Relaxed surfaces of RhAsSe (P213)

Miller indices refer to the conventional cell with roughly a = 5.9 Å. A slab's termination, or an adsorbate's site, needn't be the most stable one. Unless it was free, the lattice is the bulk crystal's, which may come from another functional.

A (100) slab (8 As, 8 Rh and 8 Se atoms), relaxed in r2SCAN+D4:
24
Lattice="5.9471 0 0 0 5.9471 0 0 0 24.667" pbc="T T F"
Se 2.31 2.232 7.167
As 0.798 5.15 7.221
Rh 0.051 3.04 7.999
Rh 2.935 5.94 8.003
Se 5.287 0.692 8.495
As 3.694 3.672 8.561
As 2.276 0.724 10.145
Se 0.705 3.692 10.159
Rh 3.02 2.957 10.816
Rh 0.027 0.043 10.863
As 5.25 2.28 11.549
Se 3.677 5.262 11.535
Se 2.27 2.288 13.132
As 0.697 5.254 13.118
Rh 5.92 3.017 13.804
Rh 2.927 5.931 13.851
Se 5.243 0.719 14.508
As 3.672 3.698 14.522
As 2.253 0.698 16.106
Se 0.66 3.665 16.172
Rh 5.896 0.066 16.668
Rh 3.012 2.966 16.664
As 5.149 2.176 17.446
Se 3.638 5.205 17.5

A (201) slab (16 As, 16 Rh and 16 Se atoms), relaxed in r2SCAN+D4:
48
Lattice="5.9471 0 0 0 13.2982 0 0 0 24.4216" pbc="T T F"
As 3.084 1.721 7.211
As 2.177 11.493 7.325
Rh 3.059 3.948 7.785
Se 3.67 9.651 7.817
Rh 0.005 10.595 7.791
Se 2.221 6.295 7.87
Se 5.373 4.251 8.329
Se 0.732 1.011 8.451
Rh 3.045 13.278 8.83
Rh 5.916 6.643 8.96
As 5.301 12.351 9.201
As 0.749 8.947 9.325
As 3.634 6.934 9.781
As 2.344 3.605 9.966
Rh 0.092 2.68 10.217
Rh 2.964 9.257 10.249
Se 3.751 1.702 10.532
Se 2.344 11.652 10.626
Se 0.667 6.257 11.216
Se 5.26 9.621 11.152
Rh 2.997 5.31 11.522
Rh 0.033 12.013 11.531
As 5.241 4.361 11.837
As 0.762 1.023 11.91
As 3.736 12.275 12.511
As 2.267 8.937 12.585
Rh 3.007 1.285 12.891
Rh 0.024 7.988 12.9
Se 3.64 7.041 13.205
Se 2.286 3.678 13.27
Se 5.317 1.646 13.796
Se 0.777 11.597 13.89
Rh 5.938 4.042 14.172
Rh 3.065 10.618 14.204
As 5.318 9.694 14.456
As 0.66 6.365 14.641
As 3.723 4.352 15.097
As 2.327 0.948 15.221
Rh 2.943 6.655 15.461
Rh 0.071 0.02 15.591
Se 3.705 12.287 15.97
Se 2.4 9.047 16.092
Rh 2.979 2.703 16.631
Se 0.696 3.647 16.604
Se 5.195 7.003 16.552
Rh 0.085 9.351 16.636
As 5.151 1.805 17.097
As 0.11 11.577 17.21

A (210) slab (16 As, 16 Rh and 16 Se atoms), relaxed in r2SCAN+D4:
48
Lattice="5.9471 0 0 0 13.2982 0 0 0 25.6025" pbc="T T F"
Se 3.638 1.701 7.11
Rh 5.926 2.549 7.651
As 2.164 3.561 7.794
Se 2.187 6.908 7.846
As 0.813 0.391 7.905
Rh 2.911 0.065 8.93
Rh 0.057 6.687 8.989
As 3.657 6.361 9.688
Se 5.264 12.937 9.7
As 5.208 3.038 9.817
Se 3.722 9.714 9.764
Rh 2.979 4.003 10.086
Rh 0.009 10.621 10.256
Se 0.687 4.925 10.442
As 2.279 11.556 10.448
As 0.774 8.321 10.549
Se 2.26 1.644 10.564
Rh 5.926 1.358 11.487
Rh 2.981 7.947 11.47
As 3.684 1.008 12.42
Se 5.281 7.661 12.395
Se 3.672 4.39 12.491
As 5.237 11.019 12.503
Rh 0.026 5.308 12.834
Rh 3 11.98 12.768
As 2.264 6.268 13.1
Se 0.698 12.897 13.112
As 0.71 2.982 13.182
Se 2.308 9.627 13.207
Rh 2.952 2.632 14.115
Rh 0.008 9.34 14.132
Se 5.234 2.345 15.039
As 3.747 8.967 15.054
As 5.253 5.731 15.154
Se 3.661 12.363 15.161
Rh 2.982 6.667 15.347
Rh 0.006 13.284 15.516
As 2.235 0.952 15.786
Se 0.748 7.574 15.839
Se 2.291 4.351 15.903
As 0.683 10.926 15.915
Rh 3.031 10.6 16.614
Rh 5.884 3.925 16.672
As 3.787 3.599 17.697
As 5.137 0.428 17.808
Se 5.16 10.379 17.756
Rh 2.953 1.44 17.951
Se 0.665 2.289 18.492

A (111) slab (12 As, 12 Rh and 12 Se atoms), relaxed in r2SCAN+D4 with the first 17 atoms held:
36
Lattice="8.4105 0 0 4.2053 7.2837 0 0 0 25.0995" pbc="T T F"
Rh 2.143 1.191 10.537
Rh 6.308 1.261 10.537
Rh 4.165 4.832 10.537
Rh 8.411 4.856 10.604
Se 0 0 11.062
As 7.302 3.068 11.865
As 10.513 4.79 11.865
As 7.416 6.71 11.865
Se 5.192 0.57 12.673
Se 2.103 2.503 12.673
Se 5.321 4.211 12.673
As 0 0 13.489
Rh 4.205 2.428 14.037
Rh 8.37 2.404 13.971
Rh 10.554 6.046 13.971
Rh 6.308 6.117 13.971
Se 8.411 4.856 14.496
Rh 0 0 7.359
As 7.417 1.802 8.416
As 11.552 5.522 8.416
As 6.263 7.243 8.416
Se 9.374 3.018 9.171
Se 6.337 4.94 9.171
Se 9.52 6.609 9.171
As 4.205 2.428 10.178
As 3.054 0.682 15.26
As 6.293 2.304 15.26
As 3.268 4.298 15.26
Se 6.286 0.045 16.197
Se 1.101 1.817 16.197
Se 5.229 5.421 16.197
As 8.411 4.856 16.918
Rh 4.186 0.033 17.221
Rh 2.141 3.642 17.221
Rh 6.289 3.608 17.221
Se 4.205 2.428 17.933
